Relaxed point defects in Ni3Bi2S2 (C2/m)

Each is one defect in a periodic cell, named by the atoms that it adds and removes. Nearby atoms may have rearranged, and its site needn't be the most stable one. Unless it was free, the lattice is the bulk crystal's, which may come from another functional.

One Ni vacancy (Bi16Ni23S16), relaxed in r2SCAN:
55
Lattice="-11.111 0 -0.0942 -5.5087 8.0699 5.6994 -22.222 16.1397 -0.1884" pbc="T T T"
Ni -19.444 10.087 -0.165
Ni -30.527 14.186 -0.243
Ni -22.231 14.242 -0.175
Ni -13.912 6.086 -0.087
Ni -11.171 6.207 -0.074
Ni -13.889 10.087 -0.118
Ni -16.688 10.241 -0.12
Ni -2.778 2.017 -0.024
Ni -5.631 2.192 -0.036
Bi -26.474 16.139 1.02
Bi -9.774 3.92 1.098
Bi -20.891 12.125 1.076
Bi -31.942 16.135 1.143
Bi -15.361 8.126 1.211
Bi -15.276 4.038 1.278
Bi -9.72 8.033 1.321
Bi -15.251 12.079 1.29
Ni -23.594 12.141 1.443
Ni -29.218 16.221 1.366
S -23.596 18.061 1.429
S -29.308 18.383 1.374
Ni -12.503 4.101 1.548
Ni -18.064 8.081 1.504
S -12.486 9.969 1.538
S -18.096 10.251 1.523
S -18.017 14.037 1.494
S -23.646 14.304 1.457
S -6.97 5.911 1.578
S -12.546 6.259 1.587
S -26.301 17.994 3.847
S -31.911 18.275 3.832
S -20.801 10.183 3.94
S -20.752 13.941 3.913
S -26.381 14.207 3.876
Ni -20.804 16.103 3.927
Ni -26.333 20.164 3.866
S -9.629 5.846 3.971
S -15.206 6.194 3.98
Ni -9.672 8.004 4.011
S -15.089 9.862 3.996
Ni -15.179 12.023 4.004
Bi -34.677 20.212 4.049
Bi -29.146 16.166 4.08
Bi -12.455 12.11 4.226
Bi -29.037 20.119 4.159
Bi -6.899 8.067 4.28
Bi -23.506 16.12 4.293
Bi -17.924 12.106 4.35
Bi -12.401 8.184 4.46
Ni -33.227 22.037 5.444
Ni -22.167 14.003 5.545
Ni -27.709 18.003 5.49
Ni -30.485 22.158 5.457
Ni -16.545 9.913 5.594
Ni -13.87 14.059 5.613

One S vacancy (Bi16Ni24S15), relaxed in r2SCAN:
55
Lattice="-11.111 0 -0.0942 -5.5087 8.0699 5.6994 -22.222 16.1397 -0.1884" pbc="T T T"
Ni -30.544 14.128 -0.257
Ni -22.229 9.95 -0.177
Ni -22.19 14.308 -0.163
Ni -11.11 1.877 -0.085
Ni -8.332 2.003 -0.063
Ni -16.656 10.022 -0.086
Ni -13.886 10.028 -0.063
Bi -26.459 16.132 1.034
Bi -9.787 4.094 1.115
Bi -15.296 12.002 1.15
Bi -20.918 12.12 1.094
Bi -20.802 8.082 1.211
Bi -15.297 8.102 1.162
Bi -15.271 4.053 1.275
Ni -23.627 12.093 1.428
S -23.636 14.267 1.446
Ni -29.17 16.151 1.364
Bi -20.833 16.196 1.352
S -29.177 18.321 1.409
Ni -12.498 4.021 1.549
S -12.505 6.186 1.533
Ni -18.048 8.139 1.481
S -18.09 10.295 1.505
S -18.056 13.984 1.498
S -23.646 17.997 1.452
S -6.953 5.962 1.551
S -12.493 9.933 1.583
S -26.339 14.266 3.817
S -20.777 10.249 3.902
Ni -15.227 12.098 3.908
S -20.754 13.993 3.885
S -26.339 18.024 3.866
Ni -26.345 20.195 3.892
S -9.65 5.92 3.985
S -15.202 6.222 3.971
Ni -9.675 8.081 4.002
S -15.212 9.932 3.968
Bi -23.573 12.124 4.13
Bi -29.232 16.217 4.066
Bi -23.507 20.102 4.146
Bi -18.001 8.082 4.175
Ni -20.806 16.138 4.191
Bi -23.429 16.224 4.203
Bi -29.111 20.1 4.233
Bi -17.93 12.115 4.302
Bi -12.391 8.069 4.357
Ni -33.284 22.056 5.445
Ni -22.161 13.984 5.513
Ni -24.963 14.143 5.489
Ni -24.953 18.191 5.525
Ni -30.495 22.214 5.461
Ni -19.402 10.09 5.568
Ni -19.385 14.085 5.555
Ni -16.624 14.308 5.567
Ni -11.067 10.241 5.651
